Relaxed structures: P42/nmc Zn3P2(001) on F-43m GaAs(100)

1 cell of Zn3P2(001) on 4 of GaAs(100), with [010] along [01-1]; the film is strained by −0.1% and −0.1% in the plane and +0.1% along its normal. The learned potential PET-MAD placed the film on the substrate, for up to three pairs of terminations. DFT then relaxed up to 6 Å on each side of the interface, with the rest of the substrate held and the rest of the film rigid, and the same atoms of each slab alone.

The interface (32 As, 32 Ga, 32 P and 48 Zn atoms), relaxed in r2SCAN+rVV10:
144
Lattice="0 7.9899 0 -7.9899 0 0 0 0 60.48" pbc="T T F"
Ga 0.001 -0.001 7.34
Ga -3.994 3.994 7.34
As -3.998 1.708 7.435
As -0.006 2.286 7.435
As -0.003 5.703 7.435
As -4.001 6.281 7.435
Ga -5.996 1.995 8.943
Ga -2.002 1.996 8.942
Ga -5.997 5.991 8.942
Ga -2.001 5.99 8.943
As -5.991 3.991 10.389
As -2 3.992 10.39
As -5.995 7.987 10.39
As -1.996 7.986 10.389
Ga -3.995 0 11.798
Ga 0 0 11.798
Ga -3.995 3.995 11.798
Ga 0 3.995 11.798
As -3.995 1.998 13.21
As 0 1.998 13.21
As -3.995 5.992 13.21
As 0 5.992 13.21
Ga -5.992 1.998 14.623
Ga -1.998 1.998 14.623
Ga -5.992 5.992 14.623
Ga -1.998 5.992 14.623
As -5.992 0 16.035
As -1.998 0 16.035
As -5.992 3.995 16.035
As -1.998 3.995 16.035
Ga -3.995 0 17.448
Ga 0 0 17.448
Ga -3.995 3.995 17.448
Ga 0 3.995 17.448
As -3.995 1.998 18.86
As 0 1.998 18.86
As -3.995 5.992 18.86
As 0 5.992 18.86
Ga -5.992 1.998 20.272
Ga -1.998 1.998 20.272
Ga -5.992 5.992 20.272
Ga -1.998 5.992 20.272
As -5.992 0 21.685
As -1.998 0 21.685
As -5.992 3.995 21.685
As -1.998 3.995 21.685
Ga -7.988 0.004 23.082
Ga -4.001 0.003 23.097
Ga -7.981 3.994 23.091
Ga -3.998 3.996 23.131
As -4.008 1.974 24.549
As -0.001 1.992 24.489
As -4.008 6.02 24.542
As -0.003 6.001 24.478
Ga -1.974 1.845 25.934
Ga -6.038 6.099 25.944
Ga -1.973 6.151 25.923
Ga -6.034 1.891 25.96
As -2.293 4.004 27.222
As -5.878 4.002 27.26
As -6.025 7.981 27.523
As -1.527 7.986 27.463
Ga -0.105 4.015 27.881
Ga -3.707 0.004 28.407
Zn -4.11 4.018 28.956
P -4.008 1.91 29.89
P -4.006 6.097 29.957
Zn -5.733 7.963 30.098
Zn -2.4 1.961 31.521
Zn -5.589 2.078 31.58
Zn -5.513 5.92 31.735
Zn -2.465 6.027 31.684
P -6.12 0.01 32.644
P -1.951 3.961 32.616
P -1.944 0.037 32.697
P -6.06 3.963 32.743
Zn -3.952 4.219 33.889
Zn -0.067 4.303 33.925
Zn -4.001 7.776 33.856
Zn -0.046 7.705 33.975
Zn -1.97 2.006 34.334
Zn -6.023 2.103 34.449
P -3.98 1.97 35.469
P -4.012 6.002 35.457
P -0.022 1.979 35.562
P -0.013 5.977 35.564
Zn -5.98 5.977 36.684
Zn -2.037 5.977 36.684
Zn -4.008 0.245 37.033
Zn -4.008 3.72 37.033
Zn -0.013 0.246 37.134
Zn -0.013 3.718 37.134
P -5.975 4.01 38.342
P -2.041 4.01 38.342
P -5.975 7.944 38.342
P -2.041 7.944 38.342
Zn -6.267 1.982 39.55
Zn -1.749 1.982 39.55
Zn -6.265 5.977 39.651
Zn -1.751 5.977 39.651
Zn -4.008 4.006 40
Zn -4.008 7.949 40
P -4.008 1.982 41.119
P -0.013 1.982 41.134
P -4.008 5.977 41.211
P -0.013 5.977 41.225
Zn -0.013 0.011 42.344
Zn -0.013 3.954 42.344
Zn -5.746 1.982 42.694
Zn -2.27 1.982 42.694
Zn -5.744 5.977 42.795
Zn -2.272 5.977 42.795
P -6.036 0.015 44.003
P -1.98 0.015 44.003
P -6.036 3.949 44.003
P -1.98 3.949 44.003
Zn -4.008 4.241 45.211
Zn -4.008 7.713 45.211
Zn -0.013 4.239 45.312
Zn -0.013 7.715 45.312
Zn -6.032 1.982 45.661
Zn -1.985 1.982 45.661
P -4.008 1.982 46.78
P -4.008 5.977 46.795
P -0.013 1.982 46.871
P -0.013 5.977 46.886
Zn -5.98 5.964 47.956
Zn -2.036 5.963 47.955
Zn -0.014 0.185 48.424
Zn -4.009 0.251 48.389
Zn -3.999 3.701 48.404
Zn -0.004 3.774 48.43
P -5.953 4.039 49.671
P -2.043 4.056 49.669
P -5.96 7.908 49.66
P -2.056 7.907 49.66
Zn -1.656 1.983 50.541
Zn -6.381 1.975 50.555
Zn -6.37 5.976 50.837
Zn -1.625 5.987 50.848
P -0.033 1.987 52.271
P -7.982 5.984 52.543
Zn -0.057 0.042 53.189
Zn -0.057 3.934 53.183

The strained slab of P42/nmc Zn3P2(001) alone (32 P and 48 Zn atoms), relaxed in r2SCAN+rVV10:
80
Lattice="0 7.9899 0 -7.9899 0 0 0 0 38.4" pbc="T T F"
P -4.028 1.887 7.42
Zn -4.577 4.008 7.595
P -3.94 6.103 7.642
Zn -5.086 0.003 8.117
Zn -2.513 1.988 9.213
Zn -5.521 2.135 9.356
Zn -2.492 5.977 9.495
Zn -5.407 5.891 9.578
P -1.945 0.056 10.396
P -2.003 3.915 10.425
P -6.019 0.031 10.459
P -6.098 3.964 10.575
Zn -3.983 4.169 11.726
Zn -0.031 7.643 11.661
Zn -3.936 7.771 11.677
Zn -0.118 4.229 11.767
Zn -1.947 1.928 12.113
Zn -5.995 1.991 12.215
P -4 5.996 13.249
P -7.987 1.98 13.341
P -3.954 1.98 13.261
P -0.007 5.989 13.343
Zn -5.973 5.989 14.462
Zn -2.03 5.989 14.462
Zn -4.002 0.256 14.812
Zn -4.002 3.732 14.812
Zn -0.007 0.258 14.912
Zn -0.007 3.73 14.912
P -5.969 4.022 16.12
P -2.035 4.022 16.12
P -5.969 7.956 16.12
P -2.035 7.956 16.12
Zn -6.26 1.994 17.328
Zn -1.743 1.994 17.328
Zn -6.259 5.989 17.429
Zn -1.744 5.989 17.429
Zn -4.002 4.017 17.779
Zn -4.002 7.961 17.779
P -4.002 1.994 18.898
P -0.007 1.994 18.912
P -4.002 5.989 18.989
P -0.007 5.989 19.003
Zn -0.007 0.022 20.123
Zn -0.007 3.966 20.123
Zn -5.739 1.994 20.472
Zn -2.264 1.994 20.472
Zn -5.738 5.989 20.573
Zn -2.265 5.989 20.573
P -6.029 0.027 21.781
P -1.974 0.027 21.781
P -6.029 3.961 21.781
P -1.974 3.961 21.781
Zn -4.002 4.253 22.989
Zn -4.002 7.725 22.989
Zn -0.007 4.251 23.09
Zn -0.007 7.727 23.09
Zn -6.025 1.994 23.439
Zn -1.978 1.994 23.439
P -4.002 1.994 24.559
P -0.007 1.994 24.65
P -4.002 5.989 24.573
P -0.007 5.989 24.664
Zn -5.973 5.976 25.734
Zn -2.03 5.975 25.733
Zn -0.008 0.197 26.202
Zn -4.002 0.263 26.168
Zn -3.992 3.713 26.183
Zn -7.988 3.785 26.208
P -5.946 4.05 27.449
P -2.036 4.068 27.448
P -5.954 7.919 27.439
P -2.049 7.918 27.438
Zn -6.374 1.987 28.333
Zn -1.649 1.994 28.319
Zn -6.363 5.988 28.616
Zn -1.618 5.999 28.626
P -0.026 1.999 30.049
P -7.975 5.996 30.322
Zn -0.05 0.054 30.968
Zn -0.05 3.946 30.961

The interface (32 As, 32 Ga, 32 P and 48 Zn atoms), relaxed in r2SCAN+rVV10:
144
Lattice="0 7.9899 0 -7.9899 0 0 0 0 60.48" pbc="T T F"
As -3.993 1.977 7.118
As -7.988 5.972 7.118
Ga -5.493 1.994 8.904
Ga -2.501 1.994 8.91
Ga -6.496 5.989 8.91
Ga -1.498 5.989 8.904
As -5.992 3.991 10.231
As -1.999 3.994 10.23
As -5.993 7.989 10.23
As -1.997 7.986 10.231
Ga 0 0.022 11.663
Ga -3.995 4.017 11.663
Ga -0.001 3.974 11.662
Ga -3.996 7.969 11.662
As -3.995 1.998 13.078
As 0 1.998 13.078
As -3.995 5.992 13.078
As 0 5.992 13.078
Ga -5.992 1.998 14.49
Ga -1.998 1.998 14.49
Ga -5.992 5.992 14.49
Ga -1.998 5.992 14.49
As -5.992 0 15.903
As -1.998 0 15.903
As -5.992 3.995 15.903
As -1.998 3.995 15.903
Ga -3.995 0 17.315
Ga 0 0 17.315
Ga -3.995 3.995 17.315
Ga 0 3.995 17.315
As -3.995 1.998 18.728
As 0 1.998 18.728
As -3.995 5.992 18.728
As 0 5.992 18.728
Ga -5.992 1.998 20.14
Ga -1.998 1.998 20.14
Ga -5.992 5.992 20.14
Ga -1.998 5.992 20.14
As -5.992 0 21.552
As -1.998 0 21.552
As -5.992 3.995 21.552
As -1.998 3.995 21.552
Ga -3.995 0 22.965
Ga 0 0 22.965
Ga -3.995 3.995 22.965
Ga 0 3.995 22.965
As -3.933 1.998 24.373
As -0.048 1.997 24.374
As -3.929 5.994 24.379
As -0.044 5.994 24.397
Ga -5.983 2 25.661
Ga -5.969 5.994 25.688
Ga -1.99 2.003 25.905
Ga -1.999 5.999 25.931
As -5.951 0.017 27.037
As -5.965 3.981 27.031
As -1.998 0.024 27.406
As -2.013 3.985 27.399
Ga -7.826 4.029 28.586
Ga -7.809 7.97 28.592
Ga -4.155 0.057 28.696
Ga -4.172 3.938 28.688
P -7.345 5.995 29.823
As -7.249 2.01 29.977
As -4.935 5.99 30.044
P -4.862 1.992 30.059
Zn -5.655 7.739 31.835
Zn -0.497 5.998 31.875
Zn -5.597 4.457 31.97
Zn -2.915 5.997 32.095
Zn -3.981 1.994 32.294
Zn -7.701 1.994 32.403
P -7.622 4.124 33.325
P -7.667 7.86 33.337
P -3.66 4.017 33.427
P -3.681 7.947 33.413
Zn -5.684 0.229 34.743
Zn -1.673 0.248 34.661
Zn -1.64 3.772 34.694
Zn -5.661 3.76 34.779
Zn -7.694 6.009 35.053
Zn -3.743 6.011 35.068
P -1.686 1.991 36.228
P -1.72 5.974 36.199
P -5.693 1.982 36.316
P -5.718 5.98 36.277
Zn -7.717 1.982 37.435
Zn -3.67 1.982 37.435
Zn -1.699 4.239 37.784
Zn -1.699 7.714 37.784
Zn -5.693 4.24 37.885
Zn -5.693 7.713 37.885
P -7.721 0.015 39.093
P -3.666 0.015 39.093
P -7.721 3.949 39.093
P -3.666 3.949 39.093
Zn -7.43 5.977 40.301
Zn -3.957 5.977 40.301
Zn -7.431 1.982 40.402
Zn -3.956 1.982 40.402
Zn -1.699 0.01 40.751
Zn -1.699 3.953 40.751
P -5.693 5.977 41.885
P -1.699 5.977 41.871
P -5.693 1.982 41.976
P -1.699 1.982 41.962
Zn -5.693 4.005 43.095
Zn -5.693 7.948 43.095
Zn -7.951 5.977 43.445
Zn -3.436 5.977 43.445
Zn -7.952 1.982 43.546
Zn -3.435 1.982 43.546
P -7.66 4.01 44.754
P -3.726 4.01 44.754
P -7.66 7.944 44.754
P -3.726 7.944 44.754
Zn -1.699 0.246 45.962
Zn -1.699 3.718 45.962
Zn -5.693 0.244 46.063
Zn -5.693 3.72 46.063
Zn -7.665 5.977 46.412
Zn -3.722 5.977 46.412
P -1.699 1.982 47.546
P -1.699 5.977 47.531
P -5.693 1.982 47.637
P -5.693 5.977 47.622
Zn -7.715 1.977 48.74
Zn -3.671 1.975 48.739
Zn -1.698 4.208 49.106
Zn -1.695 7.742 49.107
Zn -5.7 4.23 49.175
Zn -5.7 7.715 49.184
P -7.678 0.033 50.413
P -3.714 0.032 50.403
P -7.676 3.932 50.408
P -3.715 3.933 50.402
Zn -3.278 5.978 51.455
Zn -0.135 5.975 51.46
Zn -3.331 1.983 51.657
Zn -0.077 1.987 51.663
Zn -1.714 0.011 52.306
Zn -1.729 3.959 52.307
P -1.702 5.979 53.304
P -1.702 1.986 53.439

The strained slab of P42/nmc Zn3P2(001) alone (32 P and 48 Zn atoms), relaxed in r2SCAN+rVV10:
80
Lattice="0 7.9899 0 -7.9899 0 0 0 0 38.4" pbc="T T F"
P -5.674 6.098 7.663
Zn -6.222 3.979 7.845
P -5.581 1.886 7.882
Zn -6.714 7.985 8.375
Zn -4.173 6.004 9.472
Zn -7.153 5.854 9.616
Zn -4.145 2.014 9.747
Zn -7.037 2.099 9.828
P -3.667 4.076 10.687
P -3.619 7.936 10.663
P -7.632 7.96 10.724
P -7.71 4.022 10.842
Zn -1.669 0.303 11.872
Zn -5.577 0.253 11.999
Zn -5.616 3.8 12.04
Zn -1.754 3.774 11.978
Zn -3.618 6.059 12.377
Zn -7.594 5.999 12.48
P -1.643 1.988 13.515
P -1.63 6.01 13.534
P -5.634 2.006 13.607
P -5.588 6.016 13.592
Zn -7.658 2.006 14.727
Zn -3.611 2.006 14.727
Zn -1.639 4.264 15.076
Zn -1.639 7.739 15.076
Zn -5.634 4.265 15.177
Zn -5.634 7.738 15.177
P -7.662 0.039 16.385
P -3.606 0.039 16.385
P -7.662 3.973 16.385
P -3.606 3.973 16.385
Zn -7.371 6.001 17.593
Zn -3.898 6.001 17.593
Zn -7.372 2.006 17.694
Zn -3.897 2.006 17.694
Zn -1.639 0.035 18.043
Zn -1.639 3.978 18.043
P -5.634 6.001 19.177
P -1.639 6.001 19.163
P -5.634 2.006 19.268
P -1.639 2.006 19.254
Zn -5.634 4.03 20.387
Zn -5.634 7.973 20.387
Zn -7.891 6.001 20.737
Zn -3.377 6.001 20.737
Zn -7.893 2.006 20.838
Zn -3.376 2.006 20.838
P -7.601 4.034 22.046
P -3.667 4.034 22.046
P -7.601 7.968 22.046
P -3.667 7.968 22.046
Zn -1.639 0.27 23.254
Zn -1.639 3.743 23.254
Zn -5.634 0.269 23.355
Zn -5.634 3.744 23.355
Zn -7.606 6.001 23.704
Zn -3.663 6.001 23.704
P -1.639 2.006 24.838
P -1.639 6.001 24.823
P -5.634 2.006 24.929
P -5.634 6.001 24.914
Zn -7.656 2.002 26.032
Zn -3.612 2 26.031
Zn -1.639 4.232 26.398
Zn -1.635 7.767 26.399
Zn -5.641 4.254 26.467
Zn -5.641 7.74 26.476
P -7.619 0.058 27.705
P -3.655 0.057 27.695
P -7.617 3.957 27.7
P -3.656 3.957 27.694
Zn -3.219 6.003 28.747
Zn -0.076 6 28.752
Zn -3.272 2.008 28.949
Zn -0.018 2.011 28.955
Zn -1.655 0.036 29.598
Zn -1.67 3.983 29.599
P -1.643 6.004 30.596
P -1.643 2.011 30.73

The interface (32 As, 32 Ga, 32 P and 48 Zn atoms), relaxed in r2SCAN+rVV10:
144
Lattice="0 7.9899 0 -7.9899 0 0 0 0 60.48" pbc="T T F"
As -3.993 1.977 6.708
As -7.988 5.972 6.708
Ga -5.493 1.994 8.493
Ga -2.501 1.994 8.5
Ga -6.496 5.989 8.5
Ga -1.498 5.989 8.493
As -5.992 3.991 9.821
As -1.999 3.994 9.82
As -5.993 7.989 9.82
As -1.997 7.986 9.821
Ga 0 0.022 11.253
Ga -3.995 4.017 11.253
Ga -0.001 3.974 11.252
Ga -3.996 7.969 11.252
As -3.995 1.998 12.668
As 0 1.998 12.668
As -3.995 5.992 12.668
As 0 5.992 12.668
Ga -5.992 1.998 14.08
Ga -1.998 1.998 14.08
Ga -5.992 5.992 14.08
Ga -1.998 5.992 14.08
As -5.992 0 15.493
As -1.998 0 15.493
As -5.992 3.995 15.493
As -1.998 3.995 15.493
Ga -3.995 0 16.905
Ga 0 0 16.905
Ga -3.995 3.995 16.905
Ga 0 3.995 16.905
As -3.995 1.998 18.317
As 0 1.998 18.317
As -3.995 5.992 18.317
As 0 5.992 18.317
Ga -5.992 1.998 19.73
Ga -1.998 1.998 19.73
Ga -5.992 5.992 19.73
Ga -1.998 5.992 19.73
As -5.992 0 21.142
As -1.998 0 21.142
As -5.992 3.995 21.142
As -1.998 3.995 21.142
Ga -3.995 0 22.555
Ga 0 0 22.555
Ga -3.995 3.995 22.555
Ga 0 3.995 22.555
As -4.034 1.991 23.948
As 0 1.987 23.97
As -3.938 5.977 23.994
As -0.027 5.978 23.99
Ga -2.036 1.947 25.321
Ga -5.974 5.928 25.331
Ga -6 1.962 25.415
Ga -1.976 5.931 25.52
As -1.984 0.048 26.846
As -6.033 3.986 26.806
As -6.019 7.895 26.757
As -1.966 3.817 26.866
Ga -4.03 3.866 28.21
Ga -4.037 7.904 28.193
Ga -7.966 7.859 28.288
Ga -7.965 3.85 28.384
P -4.612 1.867 29.532
Zn -7.831 5.895 29.532
As -7.013 1.837 29.572
As -3.692 5.896 29.647
P -5.791 5.644 30.681
Zn -5.719 3.506 31.443
Zn -3.865 1.678 31.801
Zn -7.559 1.723 31.925
Zn -3.785 5.794 32.19
Zn -7.098 5.887 32.616
P -3.643 3.651 33.157
P -3.661 7.864 33.215
P -7.664 3.715 33.252
P -7.769 7.923 33.325
Zn -5.605 3.926 34.548
Zn -1.677 4.008 34.539
Zn -1.734 7.512 34.522
Zn -5.657 7.633 34.469
Zn -3.556 1.763 34.911
Zn -7.592 1.778 34.99
P -5.641 5.804 36.012
P -5.559 1.8 36.073
P -1.599 1.819 36.138
P -1.65 5.791 36.134
Zn -7.617 5.791 37.254
Zn -3.674 5.791 37.254
Zn -5.645 0.058 37.603
Zn -5.645 3.534 37.603
Zn -1.65 0.06 37.704
Zn -1.65 3.532 37.704
P -7.612 3.824 38.912
P -3.678 3.824 38.912
P -7.612 7.758 38.912
P -3.678 7.758 38.912
Zn -7.904 1.796 40.12
Zn -3.387 1.796 40.12
Zn -7.902 5.791 40.221
Zn -3.388 5.791 40.221
Zn -5.645 3.819 40.57
Zn -5.645 7.763 40.57
P -5.645 1.796 41.689
P -1.65 1.796 41.704
P -5.645 5.791 41.781
P -1.65 5.791 41.795
Zn -1.65 3.768 42.914
Zn -1.65 7.814 42.914
Zn -7.383 1.796 43.264
Zn -3.907 1.796 43.264
Zn -7.381 5.791 43.364
Zn -3.909 5.791 43.364
P -7.673 3.763 44.573
P -3.617 3.763 44.573
P -7.673 7.819 44.573
P -3.617 7.819 44.573
Zn -5.645 4.055 45.781
Zn -5.645 7.527 45.781
Zn -1.65 4.053 45.881
Zn -1.65 7.529 45.881
Zn -7.669 1.796 46.231
Zn -3.622 1.796 46.231
P -5.645 1.796 47.35
P -1.65 1.796 47.441
P -5.645 5.791 47.364
P -1.65 5.791 47.456
Zn -7.617 5.778 48.526
Zn -3.673 5.777 48.525
Zn -5.646 0.065 48.959
Zn -5.636 3.515 48.974
Zn -1.641 3.587 49
Zn -1.652 7.989 48.994
P -7.59 3.852 50.241
P -3.68 3.87 50.239
P -7.597 7.721 50.23
P -3.693 7.72 50.23
Zn -3.293 1.796 51.111
Zn -0.028 1.789 51.125
Zn -3.262 5.801 51.418
Zn -0.017 5.79 51.407
P -1.67 1.801 52.841
P -1.629 5.798 53.113
Zn -1.694 3.748 53.753
Zn -1.694 7.845 53.759
